Relaxed structures: Mg3HgSe4

In Mg3HgSe4, one Se atom in 16 was replaced by S, As or Sb. All runs used one cell of 32 atoms, in which the atoms and the lattice relaxed.

S substituting for Se in Mg3HgSe4 (P-43m), 1 in 16, relaxed in r2SCAN:
{"group": "R3m", "cell": {"a": 16.927, "c": 10.369}, "sites": [["Hg", "3a", 0, 0, 0.5058], ["Hg", "9b", 0.1671, 0.3342, 0.832], ["Mg", "9b", 0.0833, 0.1666, 0.1675], ["Mg", "9b", 0.1601, 0.0801, 0.8303], ["Mg", "18c", 0.0005, 0.2508, 0.5005], ["S", "3a", 0, 0, 0.7573], ["Se", "9b", 0.0855, 0.171, 0.4158], ["Se", "9b", 0.1606, 0.0803, 0.079], ["Se", "9b", 0.1667, 0.3335, 0.0908], ["Se", "18c", 0.0875, 0.4155, 0.4147]]}

S substituting for Se in Mg3HgSe4 (P-43m), 1 in 16, relaxed in PBEsol:
{"group": "R3m", "cell": {"a": 16.87, "c": 10.332}, "sites": [["Hg", "3a", 0, 0, 0.5062], ["Hg", "9b", 0.1671, 0.3341, 0.8319], ["Mg", "9b", 0.0833, 0.1666, 0.1676], ["Mg", "9b", 0.1599, 0.0799, 0.8302], ["Mg", "18c", 0.0005, 0.2508, 0.5005], ["S", "3a", 0, 0, 0.7557], ["Se", "9b", 0.0851, 0.1702, 0.4163], ["Se", "9b", 0.1614, 0.0807, 0.0793], ["Se", "9b", 0.1668, 0.3335, 0.0895], ["Se", "18c", 0.0873, 0.4159, 0.4151]]}

As substituting for Se in Mg3HgSe4 (P-43m), 1 in 16, relaxed in r2SCAN:
{"group": "R3m", "cell": {"a": 16.983, "c": 10.42}, "sites": [["As", "3a", 0, 0, 0.7703], ["Hg", "3a", 0, 0, 0.5291], ["Hg", "9b", 0.0013, 0.5006, 0.5007], ["Mg", "9b", 0.0829, 0.1658, 0.1658], ["Mg", "9b", 0.171, 0.0855, 0.8336], ["Mg", "18c", 0.0003, 0.2485, 0.4971], ["Se", "9b", 0.0005, 0.5003, 0.7569], ["Se", "9b", 0.0843, 0.1687, 0.4122], ["Se", "9b", 0.1629, 0.0815, 0.0806], ["Se", "18c", 0.0845, 0.4131, 0.4114]]}

As substituting for Se in Mg3HgSe4 (P-43m), 1 in 16, relaxed in PBEsol:
{"group": "R3m", "cell": {"a": 16.925, "c": 10.38}, "sites": [["As", "3a", 0, 0, 0.2703], ["Hg", "3a", 0, 0, 0.0284], ["Hg", "9b", 0.001, 0.5005, 0.001], ["Mg", "9b", 0.0829, 0.1658, 0.6656], ["Mg", "9b", 0.171, 0.0855, 0.3332], ["Mg", "18c", 0.0004, 0.2485, 0.9971], ["Se", "9b", 0.0005, 0.5002, 0.2561], ["Se", "9b", 0.0837, 0.1673, 0.9127], ["Se", "9b", 0.1637, 0.0819, 0.5808], ["Se", "18c", 0.0839, 0.4135, 0.9118]]}

Sb substituting for Se in Mg3HgSe4 (P-43m), 1 in 16, spin-polarized, relaxed in r2SCAN:
{"group": "R3m", "cell": {"a": 17.059, "c": 10.483}, "sites": [["Hg", "3a", 0, 0, 0.5169], ["Hg", "9b", 0.0022, 0.5011, 0.504], ["Mg", "9b", 0.0831, 0.1663, 0.1648], ["Mg", "9b", 0.184, 0.092, 0.8403], ["Mg", "18c", 0.0858, 0.4188, 0.1627], ["Sb", "3a", 0, 0, 0.7705], ["Se", "9b", 0.0006, 0.5003, 0.7575], ["Se", "9b", 0.0854, 0.1708, 0.4089], ["Se", "9b", 0.1643, 0.0821, 0.083], ["Se", "18c", 0.0822, 0.4117, 0.4102]]}

Sb substituting for Se in Mg3HgSe4 (P-43m), 1 in 16, spin-polarized, relaxed in PBEsol:
{"group": "R3m", "cell": {"a": 17.006, "c": 10.428}, "sites": [["Hg", "3a", 0, 0, 0.5171], ["Hg", "9b", 0.0018, 0.5009, 0.5041], ["Mg", "9b", 0.083, 0.166, 0.1643], ["Mg", "9b", 0.1839, 0.092, 0.8391], ["Mg", "18c", 0.0858, 0.4189, 0.1626], ["Sb", "3a", 0, 0, 0.7725], ["Se", "9b", 0.0007, 0.5004, 0.757], ["Se", "9b", 0.0847, 0.1693, 0.4097], ["Se", "9b", 0.165, 0.0825, 0.0831], ["Se", "18c", 0.0814, 0.412, 0.4105]]}
